Relaxed structures: AgGaSnS4

In AgGaSnS4, every Ag atom was replaced by Li, Na or Au. Each began in the structure of AgGaSnS4, and the atoms and the lattice relaxed within its symmetry.

AgGaSnS4 (I-4), relaxed in r2SCAN+SOC (our DFT code):
{"group": "I-4", "cell": {"a": 5.772, "c": 10.196}, "sites": [["Ag", "2a", 0, 0, 0], ["Ga", "2d", 0, 0.5, 0.75], ["S", "8g", 0.233, 0.2467, 0.639], ["Sn", "2b", 0, 0, 0.5]]}

AgGaSnS4 (I-4), relaxed in mBEEF (VASP):
{"group": "I-4", "cell": {"a": 5.868, "c": 10.275}, "sites": [["Ag", "2a", 0, 0, 0], ["Ga", "2d", 0, 0.5, 0.75], ["S", "8g", 0.2239, 0.2518, 0.6358], ["Sn", "2b", 0, 0, 0.5]]}

LiGaSnS4 (I-4), relaxed in PBEsol (our DFT code):
{"group": "I-4", "cell": {"a": 5.608, "c": 10.141}, "sites": [["Ga", "2d", 0, 0.5, 0.75], ["Li", "2a", 0, 0, 0], ["S", "8g", 0.2475, 0.2494, 0.6373], ["Sn", "2b", 0, 0, 0.5]]}

LiGaSnS4 (I-4), relaxed in r2SCAN+SOC (our DFT code):
{"group": "I-4", "cell": {"a": 5.679, "c": 10.177}, "sites": [["Ga", "2d", 0, 0.5, 0.75], ["Li", "2a", 0, 0, 0], ["S", "8g", 0.2404, 0.2528, 0.635], ["Sn", "2b", 0, 0, 0.5]]}

LiGaSnS4 (I-4), relaxed in mBEEF (VASP):
{"group": "I-4", "cell": {"a": 5.744, "c": 10.174}, "sites": [["Ga", "2d", 0, 0.5, 0.75], ["Li", "2a", 0, 0, 0], ["S", "8g", 0.2345, 0.2574, 0.6322], ["Sn", "2b", 0, 0, 0.5]]}

NaGaSnS4 (I-4), relaxed in PBEsol (our DFT code):
{"group": "I-4", "cell": {"a": 6.292, "c": 9.007}, "sites": [["Ga", "2d", 0, 0.5, 0.75], ["Na", "2a", 0, 0, 0], ["S", "8g", 0.2085, 0.2428, 0.6469], ["Sn", "2b", 0, 0, 0.5]]}

NaGaSnS4 (I-4), relaxed in r2SCAN+SOC (our DFT code):
{"group": "I-4", "cell": {"a": 6.311, "c": 9.153}, "sites": [["Ga", "2d", 0, 0.5, 0.75], ["Na", "2a", 0, 0, 0], ["S", "8g", 0.205, 0.2456, 0.6431], ["Sn", "2b", 0, 0, 0.5]]}

NaGaSnS4 (I-4), relaxed in mBEEF (VASP):
{"group": "I-4", "cell": {"a": 6.235, "c": 9.575}, "sites": [["Ga", "2d", 0, 0.5, 0.75], ["Na", "2a", 0, 0, 0], ["S", "8g", 0.2038, 0.2487, 0.6391], ["Sn", "2b", 0, 0, 0.5]]}

AuGaSnS4 (I-4), relaxed in PBEsol (our DFT code):
{"group": "I-4", "cell": {"a": 5.548, "c": 10.409}, "sites": [["Au", "2a", 0, 0, 0], ["Ga", "2d", 0, 0.5, 0.75], ["S", "8g", 0.243, 0.7487, 0.3592], ["Sn", "2b", 0, 0, 0.5]]}

AuGaSnS4 (I-4), relaxed in r2SCAN+SOC (our DFT code):
{"group": "I-4", "cell": {"a": 5.628, "c": 10.435}, "sites": [["Au", "2a", 0, 0, 0], ["Ga", "2d", 0, 0.5, 0.75], ["S", "8g", 0.243, 0.2466, 0.6386], ["Sn", "2b", 0, 0, 0.5]]}

AuGaSnS4 (I-4), relaxed in mBEEF (VASP):
{"group": "I-4", "cell": {"a": 5.685, "c": 10.465}, "sites": [["Au", "2a", 0, 0, 0], ["Ga", "2d", 0, 0.5, 0.75], ["S", "8g", 0.2377, 0.2522, 0.6354], ["Sn", "2b", 0, 0, 0.5]]}

AuGaSnS4 (I-4), held on the lattice of AgGaSnS4, relaxed in r2SCAN (our DFT code):
{"group": "I-4", "cell": {"a": 5.775, "c": 10.192}, "sites": [["Au", "2a", 0, 0, 0], ["Ga", "2d", 0, 0.5, 0.75], ["S", "8g", 0.2363, 0.2504, 0.6375], ["Sn", "2b", 0, 0, 0.5]]}

AuGaSnS4 (I-4), held on the lattice of AgGaSnS4, relaxed in PBEsol (our DFT code):
{"group": "I-4", "cell": {"a": 5.635, "c": 10.267}, "sites": [["Au", "2a", 0, 0, 0], ["Ga", "2d", 0, 0.5, 0.75], ["S", "8g", 0.2464, 0.7524, 0.3601], ["Sn", "2b", 0, 0, 0.5]]}

AuGaSnS4 (I-4), held on the lattice of AgGaSnS4, relaxed in r2SCAN+SOC (our DFT code):
{"group": "I-4", "cell": {"a": 5.772, "c": 10.196}, "sites": [["Au", "2a", 0, 0, 0], ["Ga", "2d", 0, 0.5, 0.75], ["S", "8g", 0.2371, 0.2513, 0.637], ["Sn", "2b", 0, 0, 0.5]]}

AuGaSnS4 (I-4), held on the lattice of AgGaSnS4, relaxed in mBEEF (VASP):
{"group": "I-4", "cell": {"a": 5.873, "c": 10.261}, "sites": [["Au", "2a", 0, 0, 0], ["Ga", "2d", 0, 0.5, 0.75], ["S", "8g", 0.229, 0.2585, 0.6327], ["Sn", "2b", 0, 0, 0.5]]}
